Relaxed structures from a DFT study of these cases:
- solid Yb(bipy)(S2CNEt2)3; molecular crystal, 4 formula units per primitive cell
- gaseous Yb(bipy)(S2CNEt2)3; 4 formula units per primitive cell

They can include metastable forms, forms that only their symmetry keeps from distorting, and reference structures, such as a clean host or a free molecule. Many lattices were held, and may come from another functional.

The crystal (YbC25H38N5S6), relaxed in rev-vdW-DF2 with the lattice free:
{"group": "P2_1/c", "cell": {"a": 17.247, "b": 10.475, "c": 17.036, "beta": 97.09}, "sites": [["C", "4e", 0.0153, 0.1264, 0.1878], ["C", "4e", 0.024, 0.6292, 0.2369], ["C", "4e", 0.0632, 0.6893, 0.0207], ["C", "4e", 0.1038, 0.7309, 0.5768], ["C", "4e", 0.1053, 0.6247, 0.9685], ["C", "4e", 0.112, 0.0861, 0.0323], ["C", "4e", 0.141, 0.0117, 0.7498], ["C", "4e", 0.1513, 0.0504, 0.6653], ["C", "4e", 0.1538, 0.7207, 0.2773], ["C", "4e", 0.1566, 0.0703, 0.9611], ["C", "4e", 0.1847, 0.7232, 0.581], ["C", "4e", 0.2234, 0.7068, 0.0273], ["C", "4e", 0.2295, 0.2319, 0.4434], ["C", "4e", 0.297, 0.0879, 0.0156], ["C", "4e", 0.3094, 0.7051, 0.0315], ["C", "4e", 0.3494, 0.0224, 0.9621], ["C", "4e", 0.3499, 0.1038, 0.2414], ["C", "4e", 0.3569, 0.745, 0.5972], ["C", "4e", 0.3632, 0.1893, 0.6756], ["C", "4e", 0.3652, 0.0859, 0.7387], ["C", "4e", 0.4185, 0.6405, 0.9749], ["C", "4e", 0.4377, 0.7474, 0.0999], ["C", "4e", 0.4694, 0.688, 0.038], ["C", "4e", 0.4793, 0.1717, 0.2084], ["C", "4e", 0.4981, 0.1126, 0.1312], ["H", "4e", 0.0001, 0.1768, 0.4825], ["H", "4e", 0.0022, 0.0365, 0.1552], ["H", "4e", 0.0041, 0.5487, 0.198], ["H", "4e", 0.0049, 0.7071, 0.3508], ["H", "4e", 0.0093, 0.718, 0.204], ["H", "4e", 0.0584, 0.0278, 0.0249], ["H", "4e", 0.0739, 0.6762, 0.6187], ["H", "4e", 0.0759, 0.5626, 0.9228], ["H", "4e", 0.0792, 0.1331, 0.2026], ["H", "4e", 0.0954, 0.1868, 0.0384], ["H", "4e", 0.0959, 0.0433, 0.6256], ["H", "4e", 0.0998, 0.0774, 0.774], ["H", "4e", 0.1207, 0.101, 0.9066], ["H", "4e", 0.1474, 0.057, 0.0876], ["H", "4e", 0.1715, 0.1502, 0.6652], ["H", "4e", 0.1738, 0.5301, 0.4534], ["H", "4e", 0.1949, 0.5106, 0.1414], ["H", "4e", 0.197, 0.0166, 0.7883], ["H", "4e", 0.2169, 0.6634, 0.6264], ["H", "4e", 0.2753, 0.0196, 0.057], ["H", "4e", 0.3031, 0.2053, 0.6476], ["H", "4e", 0.3166, 0.5493, 0.4239], ["H", "4e", 0.3283, 0.1133, 0.7843], ["H", "4e", 0.3294, 0.1623, 0.0512], ["H", "4e", 0.3317, 0.7022, 0.6468], ["H", "4e", 0.3433, 0.5054, 0.2125], ["H", "4e", 0.3736, 0.0933, 0.9241], ["H", "4e", 0.3982, 0.5259, 0.498], ["H", "4e", 0.3984, 0.1614, 0.6286], ["H", "4e", 0.4254, 0.0706, 0.7672], ["H", "4e", 0.4382, 0.6095, 0.3693], ["H", "4e", 0.441, 0.5922, 0.9254], ["H", "4e", 0.4674, 0.1786, 0.4615], ["H", "4e", 0.4726, 0.1686, 0.0797], ["H", "4e", 0.475, 0.0146, 0.1247], ["H", "4e", 0.4753, 0.7131, 0.6502], ["H", "4e", 0.493, 0.7335, 0.7832], ["H", "4e", 0.4987, 0.6112, 0.241], ["N", "4e", 0.1094, 0.6184, 0.2545], ["N", "4e", 0.1833, 0.6341, 0.9701], ["N", "4e", 0.2282, 0.1473, 0.9703], ["N", "4e", 0.3402, 0.6489, 0.9705], ["N", "4e", 0.395, 0.1894, 0.2092], ["S", "4e", 0.1129, 0.629, 0.7771], ["S", "4e", 0.1484, 0.1611, 0.3929], ["S", "4e", 0.2514, 0.1281, 0.2399], ["S", "4e", 0.2528, 0.7078, 0.3062], ["S", "4e", 0.3146, 0.1437, 0.4587], ["S", "4e", 0.3891, 0.5324, 0.788], ["Yb", "4e", 0.2505, 0.5447, 0.8624]]}

A free molecule (25 C, 38 H, 5 N, 6 S and 1 Yb atoms), relaxed in rev-vdW-DF2:
75
pbc="F F F"
H 1.888 4.638 -4.225
H 5.301 3.528 1.719
H -0.244 3.317 -4.534
H 4.5 1.57 3.098
H 3.25 4.24 -2.19
H 4.093 4.086 -0.374
H -0.889 1.666 -2.764
H 2.516 0.277 2.288
H -0.197 0.996 6.867
H 0.284 2.572 6.187
H 0.778 1.057 5.374
H -3.168 5.085 3.67
H -3.609 3.477 4.302
H -3.181 3.672 2.577
H -3.467 -4.768 -3.003
H -2.222 -3.488 -3.031
H -3.799 -3.226 -3.834
H -5.358 0.021 -0.169
H -6.238 -1.48 -0.572
H -6.65 0.043 -1.402
H 4.498 -5.31 0.551
H 4.493 -3.525 0.547
H 5.042 -4.423 -0.897
H 1.722 -4.132 -4.643
H 0.72 -3.267 -3.44
H 1.23 -4.951 -3.136
H -1.603 0.532 4.829
H -2.141 2.018 5.647
H -0.833 4.277 3.197
H -1.223 4.095 4.926
H -4.926 -3.32 -1.554
H -3.333 -3.566 -0.795
H -4.366 0.099 -2.46
H -5.239 -1.386 -2.914
H 2.681 -5.324 -1.187
H 2.168 -4.401 0.248
H 3.644 -4.16 -3.008
H 3.101 -2.495 -3.325
S -0.36 0.051 2.665
S -0.574 2.65 1.256
S -2.386 0.605 -0.928
S -1.276 -2.081 -0.456
S 1.815 -1.927 0.733
S 1.77 -0.779 -1.992
C 1.561 3.911 -3.479
C 4.444 2.93 1.404
C 0.387 3.184 -3.654
C 4.004 1.853 2.169
C 2.32 3.691 -2.335
C 3.769 3.238 0.228
C -0.73 1.735 2.697
C -2.553 -1.112 -1.046
C 2.124 -2.102 -0.942
C 0.024 2.263 -2.676
C 2.903 1.127 1.723
C 1.894 2.751 -1.387
C 2.665 2.466 -0.159
N -1.146 2.319 3.847
N -3.675 -1.658 -1.57
N 2.603 -3.263 -1.446
N 0.752 2.044 -1.567
N 2.241 1.424 0.593
C -0.034 1.549 5.93
C -2.949 4.008 3.598
C -3.303 -3.68 -2.962
C -5.82 -0.55 -0.987
C 4.316 -4.418 -0.069
C 1.542 -3.986 -3.567
C -1.309 1.559 5.09
C -1.477 3.745 3.911
C -3.848 -3.111 -1.653
C -4.783 -0.841 -2.071
C 2.88 -4.419 -0.59
C 2.804 -3.457 -2.885
Yb 0.181 0.24 0.006

A free molecule (25 C, 38 H, 5 N, 6 S and 1 Yb atoms), relaxed in rev-vdW-DF2:
75
pbc="F F F"
H 4.28 2.365 4.36
H 2.524 -4.352 4.281
H 3 3.857 2.773
H 1.004 -5.069 2.396
H 3.819 -0.072 4.336
H 3.139 -1.957 4.471
H 1.313 2.804 1.249
H 0.185 -3.325 0.8
H -5.004 -4.512 1.707
H -4.197 -4.119 3.247
H -3.257 -4.145 1.727
H -4.858 0.458 5.034
H -5.601 0.07 3.461
H -4.074 0.996 3.522
H -0.302 3.762 -5.414
H 0.585 3.108 -4.009
H 0.039 4.811 -4.014
H -3.683 3.844 -0.604
H -4.009 4.505 -2.232
H -3.725 5.61 -0.863
H 4.501 1.434 -4.387
H 2.94 1.411 -3.514
H 3.098 0.586 -5.089
H 2.834 -4.326 -4.699
H 2.828 -4.051 -2.936
H 4.236 -3.552 -3.916
H -4.541 -2.185 0.859
H -5.516 -2.137 2.347
H -2.875 -0.984 4.473
H -4.379 -1.939 4.43
H -2.371 3.993 -4.003
H -1.782 2.312 -3.984
H -1.362 4.763 -0.655
H -1.648 5.46 -2.269
H 4.726 -1.054 -4.028
H 4.555 -0.199 -2.477
H 2.764 -1.843 -5.091
H 1.388 -2.357 -4.083
S -2.127 -1.626 0.301
S -1.298 -0.08 2.69
S -1.042 2.39 0.231
S -0.578 0.868 -2.247
S 0.793 -2.086 -1.621
S 2.666 0.045 -0.784
C 3.531 1.955 3.681
C 2.145 -3.629 3.556
C 2.829 2.78 2.806
C 1.306 -4.029 2.519
C 3.267 0.59 3.67
C 2.494 -2.287 3.658
C -2.424 -1.119 1.923
C -1.07 2.323 -1.496
C 2.187 -1.143 -1.94
C 1.893 2.202 1.954
C 0.847 -3.065 1.626
C 2.307 0.073 2.789
C 1.992 -1.369 2.725
N -3.539 -1.532 2.571
N -1.491 3.387 -2.218
N 2.885 -1.297 -3.089
N 1.63 0.883 1.938
N 1.172 -1.765 1.724
C -4.228 -3.884 2.172
C -4.642 0.18 3.991
C -0.225 3.786 -4.316
C -3.427 4.648 -1.308
C 3.618 0.821 -4.148
C 3.138 -3.629 -3.902
C -4.53 -2.406 1.935
C -3.831 -1.114 3.945
C -1.542 3.341 -3.683
C -1.926 4.637 -1.59
C 4.038 -0.451 -3.413
C 2.483 -2.266 -4.113
Yb 0.128 -0.105 0.259
